Relaxed surfaces of Ta3SiN (Cmcm)

Miller indices refer to the conventional cell with roughly a = 3.3 Å, b = 10.4 Å, c = 8.2 Å. A slab's termination, or an adsorbate's site, needn't be the most stable one. Unless it was free, the lattice is the bulk crystal's, which may come from another functional.

A (023) slab (20 N, 20 Si and 60 Ta atoms), relaxed in r2SCAN:
100
Lattice="6.6275 0 0 1.6569 17.4957 0 0 0 26.8693" pbc="T T F"
N 1.658 15.724 7.659
Si 3.412 12.476 8.091
Si 6.53 12.474 8.093
Ta 1.655 4.007 8.377
Ta 4.972 4.021 8.386
Ta 3.228 16.581 8.535
Ta 6.714 16.581 8.533
Ta 1.657 7.795 8.642
Ta 4.97 7.759 8.645
N 3.31 9.157 8.614
N 6.631 9.153 8.614
Ta 3.313 1.584 8.855
Ta 6.626 1.602 8.926
Si 3.305 5.804 8.896
Si 6.637 5.804 8.906
Ta 4.97 10.616 8.998
Ta 1.659 10.703 8.962
Ta 1.656 14.098 8.967
Ta 4.972 14.28 9.121
N 1.684 2.617 9.846
N 4.942 2.617 9.843
Si 4.971 16.945 10.411
Si 1.656 17.006 10.497
Ta 3.313 3.792 10.793
Ta 6.628 3.778 10.792
Ta 3.304 8.792 10.761
Ta 6.638 8.793 10.761
Ta 3.316 12.276 10.824
Ta 6.626 12.273 10.826
N 1.657 13.765 11.032
Ta 1.659 6.247 11.073
Ta 4.968 6.246 11.065
N 4.97 13.76 11.104
Ta 1.679 1.207 11.375
Ta 4.949 1.209 11.376
Ta 3.292 15.221 11.389
Ta 6.649 15.219 11.39
Si 1.658 10.513 11.651
Si 4.97 10.494 11.651
N 3.318 7.264 12.185
N 6.623 7.26 12.183
Si 1.661 4.103 12.775
Si 4.966 4.102 12.775
Ta 1.658 13.312 13.124
Ta 4.97 13.342 13.149
Ta 1.658 16.837 13.174
Ta 4.97 16.835 13.178
Ta 4.972 8.349 13.264
Ta 1.656 8.354 13.263
N 1.657 0.828 13.435
N 4.971 0.828 13.435
Ta 3.315 10.797 13.606
Ta 6.626 10.803 13.605
Ta 3.313 2.314 13.695
Ta 6.628 2.316 13.692
Ta 3.313 5.84 13.745
Ta 6.628 5.809 13.72
Si 3.309 15.049 14.094
Si 6.632 15.049 14.095
N 1.653 11.887 14.684
N 4.975 11.892 14.686
Si 3.313 8.639 15.218
Si 6.628 8.658 15.219
Ta 1.635 0.45 15.494
Ta 4.993 0.448 15.493
Ta 1.678 3.931 15.48
Ta 4.949 3.933 15.479
N 3.313 5.386 15.837
N 6.628 5.392 15.765
Ta 3.311 12.905 15.796
Ta 6.63 12.906 15.804
Ta 1.654 6.876 16.046
Ta 4.973 6.878 16.044
Ta 1.667 10.359 16.108
Ta 4.961 10.359 16.109
Ta 1.657 15.36 16.076
Ta 4.97 15.374 16.078
Si 3.315 2.146 16.373
Si 6.627 2.206 16.458
N 3.287 16.534 17.023
N 6.656 16.535 17.026
Ta 6.627 4.872 17.748
Ta 3.315 0.054 17.944
Ta 3.314 5.054 17.902
Ta 3.312 8.448 17.908
Ta 6.628 8.535 17.871
Ta 6.628 0.072 18.014
Si 1.666 13.348 17.973
Si 4.961 13.347 17.964
Ta 3.313 11.357 18.228
Ta 6.628 11.393 18.224
Ta 1.743 2.571 18.335
Ta 4.884 2.57 18.336
N 1.661 9.995 18.255
N 4.967 9.999 18.256
Ta 3.315 15.145 18.492
Ta 6.626 15.131 18.483
Si 1.559 6.675 18.778
Si 5.068 6.677 18.776
N 3.313 3.427 19.211

A (132) slab (10 N, 10 Si and 30 Ta atoms), relaxed in r2SCAN:
50
Lattice="7.171 0 0 -2.577 9.4063 0 0 0 24.4683" pbc="T T F"
Si 3.131 1.593 7.389
Ta 0.616 1.46 7.697
Ta 4.209 8.017 7.917
N -0.006 3.457 7.965
Ta 5.093 3.023 8.212
N 2.171 8.183 8.178
Ta 2.076 3.902 8.272
Si 4.238 5.437 8.402
Ta 0.101 8.521 8.572
Ta -0.379 5.33 8.907
Ta 5.192 0.41 9.38
Ta 2.148 6.633 9.626
Si 0.629 0.192 9.755
Ta 2.668 1.792 10.089
N 4.854 2.361 10.193
N -0.011 7.001 10.174
Ta -0.131 2.714 10.281
Ta 4.972 7.19 10.484
Si 1.859 4.301 10.73
Ta 4.396 4.317 10.796
Ta 0.413 8.508 11.555
Si 2.968 8.451 11.61
Ta -0.121 5.508 11.871
N 2.577 1.064 12.234
Ta 4.748 1.532 12.215
N 4.874 5.767 12.234
Ta 0.406 0.597 12.253
Ta 2.698 6.027 12.598
Ta 2.164 3.026 12.913
Si -0.391 3.084 12.858
Ta -1.819 7.217 13.672
Si 0.718 7.234 13.738
Ta 4.776 4.344 13.984
Ta 2.708 8.82 14.187
N 2.588 4.534 14.294
N -2.277 9.173 14.275
Ta 2.486 0.337 14.38
Si 4.525 1.936 14.713
Ta 0.429 4.902 14.842
Ta -0.038 1.718 15.088
Ta 2.956 6.205 15.561
Ta 2.476 3.013 15.896
Si -1.661 6.098 16.066
Ta 0.501 7.633 16.197
N 0.406 3.352 16.29
Ta 4.655 8.512 16.256
N 2.583 8.078 16.503
Ta 5.539 3.517 16.551
Ta 4.538 0.669 16.771
Si 2.023 0.535 17.079

A (001) slab (4 N, 4 Si and 12 Ta atoms), relaxed in r2SCAN with the first 7 atoms held:
20
Lattice="3.3138 0 0 1.6569 5.1687 0 0 0 29.4936" pbc="T T F"
N 0 0 11.915
Ta 3.314 3.734 12.328
Ta 3.314 0.603 13.941
Si 1.657 2.551 13.941
Ta 3.314 3.734 15.553
N 0 0 15.966
Ta 1.657 1.435 16.38
Ta 3.314 3.829 7.611
N 3.314 0.016 7.729
Ta 1.657 1.45 8.302
Si 3.314 2.643 9.894
Ta 1.657 4.616 9.873
Ta 1.657 1.437 11.473
Si 3.314 2.608 18.004
Ta 1.657 4.556 17.984
Ta 1.657 1.432 19.619
N 1.657 5.143 19.985
Ta 3.314 3.697 20.494
Ta 3.314 0.659 21.887
Si 1.657 2.574 22.159

A (023) slab (10 N, 10 Si and 30 Ta atoms), relaxed in r2SCAN with the first 16 atoms held:
50
Lattice="3.3138 0 0 1.6569 17.4957 0 0 0 26.2551" pbc="T T F"
N 1.657 13.743 11.041
Ta 1.657 6.205 11.207
Ta 3.314 15.206 11.339
Ta 1.657 1.232 11.36
Si 1.657 10.484 11.624
N 3.314 7.285 12.238
Si 1.657 4.087 12.852
Ta 1.657 13.339 13.115
Ta 1.657 16.861 13.137
Ta 1.657 8.365 13.268
N 1.657 0.828 13.435
Ta 3.314 10.786 13.601
Ta 3.314 2.291 13.733
Ta 3.314 5.813 13.754
Si 3.314 15.065 14.017
N 1.657 11.866 14.632
N 1.657 15.699 7.706
Si 3.314 12.389 8.05
Ta 1.657 4.07 8.434
Ta 3.314 16.517 8.462
N 3.314 9.11 8.609
Ta 1.657 7.754 8.667
Ta 3.314 1.646 8.914
Si 3.314 5.818 9.049
Ta 1.657 10.622 8.971
Ta 1.657 14.084 8.987
N 1.657 2.653 9.854
Si 1.657 17.021 10.468
Ta 3.314 8.752 10.763
Ta 3.314 12.246 10.812
Ta 3.314 3.783 10.868
Si 3.314 8.626 15.235
Ta 1.657 0.451 15.494
Ta 1.657 3.92 15.502
N 3.314 5.36 15.829
Ta 3.314 12.912 15.753
Ta 1.657 15.373 16.023
Ta 1.657 6.854 16.083
Ta 1.657 10.356 16.092
Si 3.314 2.175 16.442
N 3.314 16.528 17.009
Ta 3.314 4.886 17.84
Ta 3.314 8.481 17.906
Si 1.657 13.35 17.919
Ta 3.314 0.086 17.99
N 1.657 9.992 18.247
Ta 3.314 11.372 18.198
Ta 1.657 2.538 18.294
Ta 3.314 15.14 18.459
Si 1.657 6.633 18.794

A (134) slab (14 N, 14 Si and 42 Ta atoms), relaxed in r2SCAN:
70
Lattice="7.171 0 0 2.017 12.5275 0 0 0 26.7191" pbc="T T F"
Si 3.1 0.852 7.481
Ta 0.537 1.018 7.718
Ta 4.583 10.749 8.071
N 7.144 2.73 8.612
Ta 5.025 2.154 8.684
N 4.38 8.792 8.734
Ta 7.045 11.856 8.889
Ta 2.103 2.992 9.028
Si 2.415 11.498 9.004
Ta 2.416 9.013 9.523
Si 4.255 4.426 9.617
Ta 4.488 7.036 9.868
Ta 2.549 0.379 10.102
Ta 6.79 4.198 10.059
N 2.3 7.073 10.234
N 4.757 0.804 10.317
Ta 7.01 1.228 10.489
Si 7.477 9.876 10.526
Ta 5.006 9.882 10.568
Ta 7.347 7.246 10.812
Ta 2.244 5.155 11.153
Ta 4.411 2.512 11.511
Si 1.861 2.564 11.478
Ta 2.387 11.062 11.626
N 7.213 5.256 11.807
N 4.571 11.523 11.81
Ta 6.769 11.965 11.996
Ta 2.782 8.052 12.14
Ta 5 5.381 12.239
Si 5.316 7.938 12.205
Ta 7.037 3.309 12.933
Si 6.755 0.761 13.014
Ta 2.136 0.608 13.127
Ta 7.314 9.257 13.14
N 4.874 3.42 13.36
N 2.297 9.683 13.36
Ta 7.612 6.231 13.592
Ta 4.451 10.11 13.58
Si 2.993 6.079 13.705
Ta 2.711 3.531 13.786
Ta 4.748 1.459 14.48
Si 6.449 11.429 14.514
Ta 8.983 11.314 14.579
Ta 4.996 7.402 14.723
N 2.535 1.583 14.912
N 7.194 7.843 14.91
Ta 2.207 8.305 15.093
Si 0.716 4.275 15.241
Ta 5.337 4.327 15.209
Ta 0.333 1.684 15.566
Ta 4.418 12.12 15.907
Ta 2.738 5.612 16.231
Si 4.288 9.49 16.193
Ta 6.759 9.485 16.151
N 4.991 6.036 16.402
N 2.294 12.293 16.486
Ta 7.199 6.461 16.617
Ta 2.958 2.642 16.66
Ta 7.277 12.33 16.851
Si 5.493 2.413 17.102
Ta 2.178 10.354 17.196
Ta 7.645 3.848 17.691
Si 2.179 7.869 17.715
Ta 4.72 7.511 17.83
Ta 4.723 4.686 18.035
N 7.385 10.574 17.985
N 2.604 4.109 18.107
Ta 7.182 8.618 18.648
Ta 2.04 5.821 19.001
Si 6.648 5.987 19.238

A (025) slab (14 N, 14 Si and 42 Ta atoms), relaxed in r2SCAN with the first 23 atoms held:
70
Lattice="3.3138 0 0 1.6569 27.084 0 0 0 25.3783" pbc="T T F"
N 3.314 18.516 10.919
Ta 1.657 12.403 11.126
Si 3.314 26.487 11.296
Ta 3.314 22.202 11.642
Ta 1.657 5.947 11.658
N 3.314 7.44 11.692
Ta 1.657 8.932 11.727
Ta 1.657 19.761 11.743
Si 1.657 15.476 12.089
Ta 1.657 2.477 12.259
N 1.657 23.448 12.466
Ta 3.314 17.335 12.672
Si 3.314 4.335 12.842
Ta 3.314 0.05 13.188
Ta 3.314 10.879 13.204
N 1.657 12.372 13.239
Ta 3.314 13.864 13.274
Ta 3.314 24.693 13.289
Si 3.314 20.408 13.635
Ta 3.314 7.409 13.806
N 1.657 1.296 14.012
Ta 1.657 22.267 14.218
Si 1.657 9.267 14.388
Si 3.314 0.771 7.441
Ta 1.657 14.834 7.812
N 3.314 8.782 8.054
Si 3.314 16.737 8.108
Ta 1.657 2.528 8.199
Ta 1.657 9.717 8.648
Ta 3.314 12.407 8.648
N 1.657 24.643 8.568
Ta 3.314 26.21 8.633
Si 1.657 5.556 8.857
Ta 3.314 23.298 8.878
Ta 3.314 19.6 9.236
N 1.657 13.555 9.392
Ta 3.314 7.394 9.589
Si 1.657 21.44 9.582
Ta 1.657 17.25 10.037
Ta 3.314 1.013 10.162
N 1.657 2.525 10.192
Ta 3.314 4.057 10.162
Ta 3.314 14.831 10.199
Si 3.314 10.567 10.536
Ta 1.657 24.643 10.749
Ta 1.657 15.807 14.713
Ta 1.657 4.983 14.756
N 3.314 17.281 14.794
Ta 1.657 18.81 14.78
Ta 3.314 2.542 14.903
Si 1.657 25.318 15.152
Ta 1.657 12.328 15.343
N 3.314 6.284 15.547
Ta 1.657 0.101 15.739
Si 3.314 14.229 15.895
Ta 1.657 7.47 16.313
Ta 3.314 10.017 16.26
Ta 3.314 20.721 16.306
Ta 3.314 23.699 16.292
N 1.657 22.216 16.373
Ta 3.314 17.141 16.848
Si 1.657 3.298 16.938
Ta 3.314 5.147 17.204
N 1.657 11.19 17.237
Si 1.657 19.021 17.492
Ta 3.314 1.438 17.645
Ta 1.657 14.856 17.675
Ta 1.657 25.735 17.675
Ta 3.314 12.489 17.767
N 1.657 0.03 17.982

A (113) slab (12 N, 12 Si and 36 Ta atoms), relaxed in r2SCAN with the first 22 atoms held:
60
Lattice="5.4278 0 0 -2.3931 12.4611 0 0 0 26.8184" pbc="T T F"
Ta 2.597 11.241 11.161
N 1.012 7.666 11.554
Ta -0.574 4.092 11.947
Ta 0.86 1.372 12.153
N 4.416 0.237 12.58
Si 2.493 3.345 12.587
Ta 1.872 5.866 12.551
Ta -0.86 7.069 12.609
Si -1.482 9.591 12.573
Ta 0.151 11.564 13.007
Ta 1.585 8.844 13.213
N 0 5.269 13.606
Ta 3.842 1.694 13.999
Ta 2.883 11.436 14.205
Si 1.482 0.947 14.639
Ta 0.86 3.469 14.603
Si 2.935 7.194 14.625
N 1.012 10.301 14.632
Ta 3.556 4.672 14.661
Ta -0.86 9.166 15.059
Ta 0.574 6.447 15.264
N 4.416 2.872 15.658
N 2.966 12.287 7.747
Si -1.228 8.205 7.939
Ta 1.419 8.82 8.057
Si 2.988 2.162 8.302
Ta 2.606 6.136 8.308
Ta -1.502 10.708 8.504
N 0.936 5.07 8.617
Ta 1.224 11.973 8.659
Ta 0.673 1.2 9.045
Ta -0.768 4.018 9.05
N 2.038 10.111 9.515
Ta 0.273 6.767 9.742
Ta 1.887 3.811 10.114
Ta 2.884 8.268 10.446
N 0.013 2.64 10.507
Si -0.504 12.037 10.534
Si 3.537 5.761 10.581
Ta 0.162 9.541 10.615
Ta 3.611 1.479 10.876
Ta 0.441 11.75 16.042
Ta 1.831 9.062 16.293
Ta -0.135 1.014 16.64
Si 1.906 4.788 16.643
N -0.004 7.901 16.71
Si -1.92 10.975 16.657
Ta 2.548 2.289 16.75
Ta 3.529 6.758 17.14
Ta -0.301 3.847 17.411
N 3.355 0.445 17.693
Ta -0.634 9.374 18.084
Ta 0.771 6.534 18.156
Ta 1.845 11.103 18.534
N -0.936 5.503 18.626
Ta -0.913 12.333 18.606
Ta 2.851 4.352 18.909
Si 2.347 8.522 18.897
Ta 3.964 1.684 19.187
Si 1.159 2.332 19.235

A (012) slab (12 N, 12 Si and 36 Ta atoms), relaxed in r2SCAN with the first 25 atoms held:
60
Lattice="3.3138 0 0 0 22.206 0 0 0 26.355" pbc="T T F"
Ta 0 19.427 11.141
Ta 0 12.95 11.222
N 1.657 3.334 11.361
N 1.657 14.437 11.361
Ta 0 15.923 11.499
Ta 0 9.446 11.581
Si 0 0.22 12.316
Ta 0 4.519 12.269
Ta 1.657 6.961 12.339
Si 1.657 11.26 12.291
Ta 1.657 2.034 13.027
Ta 1.657 17.763 13.108
N 0 8.146 13.247
N 0 19.249 13.247
Ta 1.657 20.736 13.385
Ta 1.657 14.259 13.467
Si 1.657 5.032 14.202
Ta 1.657 9.331 14.155
Ta 0 11.774 14.225
Si 0 16.072 14.178
Ta 0 6.846 14.913
Ta 0 0.369 14.994
N 1.657 1.855 15.133
N 1.657 12.958 15.133
Ta 0 3.342 15.272
N 1.657 4.866 7.494
Ta 0 3.44 7.735
Ta 0 6.218 7.891
Ta 0 21.877 7.897
Si 1.657 1.512 8.276
Si 0 12.902 8.516
Ta 0 17.034 8.597
Ta 1.657 19.501 8.625
Ta 1.657 14.736 9.301
Ta 1.657 8.164 9.41
N 0 9.64 9.431
N 0 20.66 9.482
Ta 1.657 11.129 9.597
Ta 1.657 4.653 9.727
Ta 0 2.154 10.365
Si 0 6.47 10.437
Si 1.657 17.587 10.406
Ta 1.657 21.907 10.356
Ta 0 19.007 15.333
Si 1.657 20.825 16.041
Ta 0 14.15 16.11
Ta 1.657 16.555 16.116
Si 0 9.967 16.26
Ta 1.657 11.767 16.742
Ta 1.657 5.179 16.891
Ta 1.657 8.083 16.858
N 0 17.769 17.017
N 0 6.728 17.084
Ta 1.657 1.716 17.23
Ta 1.657 18.877 17.812
Si 0 3.504 18.001
Ta 0 21.535 17.986
Si 1.657 14.511 18.073
Ta 0 16.386 18.497
N 1.657 0.227 18.649

A (115) slab (16 N, 16 Si and 48 Ta atoms), relaxed in r2SCAN with the first 30 atoms held:
80
Lattice="5.4278 0 0 -0.37 17.7371 0 0 0 26.4182" pbc="T T F"
N 4.416 0.895 11.207
Si 2.935 5.338 11.202
Si 0.1 14.188 11.212
Ta 0.574 4.464 11.651
Ta 2.883 9.563 11.775
Ta 4.907 16.65 11.76
N 1.012 8.36 11.928
Ta 2.544 0.07 12.096
Ta 4.567 7.157 12.081
Ta 1.449 12.256 12.204
Si 1.923 2.531 12.644
N 3.035 15.825 12.649
Si 4.516 11.381 12.653
Ta 4.99 1.657 13.093
Ta 1.872 6.755 13.216
Ta 3.895 13.843 13.202
N 0 5.553 13.369
Ta 3.556 4.35 13.523
Ta 1.163 15 13.537
Ta 0.438 9.449 13.646
Si 3.505 8.574 14.095
N 2.023 13.018 14.09
Si 0.541 17.461 14.086
Ta 3.608 16.587 14.535
Ta 2.883 11.036 14.643
Ta 0.86 3.948 14.658
N 4.416 2.746 14.811
Ta 2.544 1.543 14.964
Ta 0.151 12.193 14.979
Ta 4.854 6.642 15.087
Ta 0.545 0.063 7.674
N 3.946 16.656 7.738
Si 2.19 2.219 7.904
Ta 2.178 15.634 8.002
Ta 4.814 2.816 8.076
Ta 0.378 8.364 8.11
Si 5.157 10.978 8.171
N 0.911 6.397 8.34
Ta 2.574 10.098 8.825
Ta 1.893 4.611 8.889
N 3.042 13.979 8.928
Ta 4.86 15.184 9.002
Ta 3.704 0.331 9.266
Ta 4.602 5.668 9.324
Ta 1.248 12.847 9.272
Si 3.926 8.173 9.716
N 0.027 3.744 9.791
Si 1.108 17.018 9.84
Ta 1.633 7.295 10.226
Ta 3.921 12.416 10.2
Ta 0.848 1.748 10.275
N 2.024 11.176 10.484
Ta 0.168 9.954 10.642
Ta 3.524 2.902 10.673
Ta 2.472 15.079 10.784
Si 2.498 5.789 15.529
N 1.012 10.227 15.499
Si 4.952 14.666 15.501
Ta 2.729 13.598 16.03
Ta 5.256 1.177 16.094
Ta 1.89 8.254 16.079
N 3.038 17.669 16.255
Ta 4.573 9.365 16.397
Ta 3.78 3.829 16.516
Ta 1.124 16.479 16.462
N -0.047 7.373 16.925
Si 1.503 2.942 17.026
Ta 1.571 10.943 17.341
Si 4.16 11.737 17.31
Ta 0.82 5.435 17.41
Ta 3.817 16.03 17.38
Ta 0.456 13.733 17.616
N 2.093 14.906 17.601
Ta 3.557 6.546 17.848
Ta 2.855 1.013 17.917
N 4.508 4.733 18.397
Si 0.281 0.122 18.556
Ta 5.04 2.759 18.617
Ta 0.744 8.181 18.587
Si 3.103 9.053 18.552

A (133) slab (12 N, 12 Si and 36 Ta atoms), relaxed in r2SCAN with the first 25 atoms held:
60
Lattice="7.171 0 0 -0.28 10.8168 0 0 0 25.9045" pbc="T T F"
Ta 2.731 8.893 11.029
Si 5.284 8.79 11.145
Si 1.887 3.35 11.181
N 0 6.07 11.163
Ta 4.44 3.247 11.297
Ta 4.988 6.247 11.587
Ta 0.114 10.245 11.934
N 2.297 10.687 12.058
Ta 4.76 0.313 12.182
Ta 7.056 4.311 12.529
Ta 0.434 7.311 12.818
Si 2.987 7.208 12.935
Si 6.761 1.768 12.97
N 4.874 4.488 12.952
Ta 2.143 1.665 13.087
Ta 2.691 4.665 13.376
Ta 4.988 8.663 13.723
N 0 9.105 13.847
Ta 2.182 9.547 13.971
Ta 4.76 2.728 14.318
Ta 5.308 5.729 14.607
N 2.577 2.906 14.741
Si 0.69 5.625 14.724
Si 4.464 0.186 14.759
Ta 7.017 0.082 14.876
Si 3.067 1.31 7.387
Ta 0.552 1.268 7.688
N 4.221 9.068 7.787
Ta 2.337 9.467 8.28
N -0.024 3.08 8.352
Ta 5.043 2.521 8.499
Ta 2.089 3.428 8.71
Ta 4.419 7.511 9.037
Si 4.242 4.888 9.14
Ta 4.902 10.461 9.106
N 2.227 7.643 9.29
Si 0.239 10.322 9.353
Ta 6.781 4.726 9.589
Ta 0.129 7.811 9.894
Ta 2.649 0.962 10.096
N 4.821 1.412 10.286
Ta 7.039 1.894 10.429
Ta 2.222 5.883 10.548
Ta 0.374 3.114 15.333
Ta 2.707 7.104 15.483
N 4.931 7.573 15.611
Ta -0.053 8.003 15.763
Ta 2.447 1.171 16.036
Ta 2.945 4.272 16.314
N 0.323 1.352 16.619
Si 2.053 9.5 16.58
Si 5.494 4.11 16.724
Ta 5.347 1.536 16.776
Ta 4.615 9.335 16.771
Ta 0.447 5.589 17.204
Ta 4.678 6.454 17.38
N 2.578 5.897 17.575
Ta -0.076 10.329 17.576
Ta 1.994 7.709 18.212
Si 6.602 7.843 18.446
